Relaxed point defects in Ni4Ge3Sn (P21/m)

Each is one defect in a periodic cell, named by the atoms that it adds and removes. Nearby atoms may have rearranged, and its site needn't be the most stable one. Unless it was free, the lattice is the bulk crystal's, which may come from another functional.

One interstitial C atom (CGe12Ni16Sn4), relaxed in r2SCAN with the lattice free:
33
Lattice="-4.8899 0.1095 -12.7921 9.8268 3.6477 12.7623 9.8209 -3.8588 12.8327" pbc="T T T"
Sn -1.218 0.972 -6.875
Ni 0.032 1.022 -4.571
Ge 1.261 0.787 -2.515
Ni 2.532 -1.068 -1.592
Ge 3.545 0.906 -0.532
Ge 3.816 -2.637 -0.377
Ni 4.943 0.871 1.467
Ni 4.948 -2.989 1.632
Ni 2.488 0.781 1.702
Ge 3.757 -1.048 2.567
Ge 6.123 0.848 3.661
Ge 6.105 -2.921 3.751
Ni 4.938 -1.018 4.621
Ni 7.366 -1.048 4.559
Ni 7.374 2.74 4.55
Sn 8.577 0.853 5.827
Sn 6.181 -1.001 6.928
Ni 9.811 0.893 8.071
Ni 7.399 0.852 8.238
Ni 7.396 -2.825 8.388
Ge 8.684 2.745 9.004
Ge 8.716 -0.95 9.185
Ge 10.707 1.093 10.166
Ni 12.419 -0.222 10.851
Ni 9.983 -0.967 11.332
Ni 9.777 2.788 11.431
C 11.783 -1.697 11.689
Ge 11.192 2.588 13.363
Ge 11.105 -1.21 13.57
Ni 12.309 0.729 14.432
Ge 13.547 -1.169 15.358
Ni 14.758 -1.154 17.427
Sn 16.019 -1.104 19.758
